Relaxed surfaces of AgCu2SbTe4 (I-42m)

Miller indices refer to the conventional cell with roughly a = 6.2 Å, c = 11.9 Å. A slab's termination, or an adsorbate's site, needn't be the most stable one. Unless it was free, the lattice is the bulk crystal's, which may come from another functional.

A (114) slab (10 Ag, 20 Cu, 10 Sb and 40 Te atoms), relaxed in r2SCAN+rVV10 with the first 24 atoms held:
80
Lattice="11.508 0 0 4.8669 16.1741 0 0 0 26.8714" pbc="T T F"
Te 3.867 1.588 12.003
Te 2.16 5.612 12.038
Te 12.054 9.675 12.003
Te 10.347 13.699 12.038
Ag 6.413 2.633 12.189
Sb 4.753 6.677 12.189
Ag 14.601 10.72 12.189
Sb 12.94 14.764 12.189
Cu 10.507 1.952 13.436
Cu 8.847 5.995 13.436
Cu 7.186 10.039 13.436
Cu 5.526 14.082 13.436
Te 8.141 1.013 13.604
Te 6.504 5 13.604
Te 4.821 9.1 13.604
Te 14.692 13.087 13.604
Te 0.499 0.205 14.532
Te 10.394 4.268 14.497
Te 8.687 8.292 14.532
Te 7.073 12.355 14.497
Sb 3.093 1.27 14.683
Ag 12.94 5.313 14.683
Sb 11.28 9.357 14.683
Ag 9.62 13.4 14.683
Te 9.792 15.843 8.222
Te 3.106 3.798 8.364
Te 11.607 11.119 8.439
Te 12.689 8.326 8.516
Sb 2.59 1.15 9.004
Cu 7.064 0.577 9.148
Cu 5.358 4.557 9.108
Cu 13.491 12.54 9.138
Cu 3.521 8.668 9.153
Ag 9.778 13.267 9.155
Sb 9.899 4.105 9.37
Te 5.428 7.057 9.426
Sb 6.676 12.11 9.385
Te 13.72 15.013 9.449
Te 7.272 3.024 9.56
Te 4.022 11.108 9.572
Ag 7.876 7.899 10.23
Ag 16.133 16.028 10.204
Cu 8.889 15.473 10.721
Cu 2.322 3.321 10.792
Cu 12.27 7.396 10.829
Cu 10.589 11.403 10.801
Te 11.388 2.429 11.08
Te 9.884 6.317 11.096
Te 8.163 10.454 11.092
Te 6.566 14.34 11.106
Cu 7.267 0.45 15.926
Te 11.511 11.828 15.918
Te 3.282 3.765 15.976
Cu 5.681 4.71 15.986
Cu 3.866 8.791 15.971
Cu 13.85 12.867 16
Te 13.076 7.686 16.054
Te 9.716 15.795 16.073
Te 7.27 2.87 16.824
Te 5.355 6.985 17.093
Te 3.819 11.07 17.104
Ag 0.785 0.025 17.212
Sb 9.962 3.687 17.238
Ag 8.001 8.042 17.233
Sb 6.55 11.723 17.2
Te 13.141 14.857 17.419
Cu 11.855 7.297 18.245
Cu 10.597 11.61 18.248
Cu 8.762 15.353 18.4
Cu 2.7 3.72 18.499
Te 9.599 6.098 18.489
Ag 5.217 2.942 18.562
Te 6.552 14.08 18.673
Te 10.87 13.995 18.964
Te 0.901 2.024 19.084
Te 8.692 10.045 19.081
Sb 4.528 5.595 19.413
Te 11.401 9.495 19.426
Te 1.811 5.79 19.699
Te 3.483 1.288 19.897
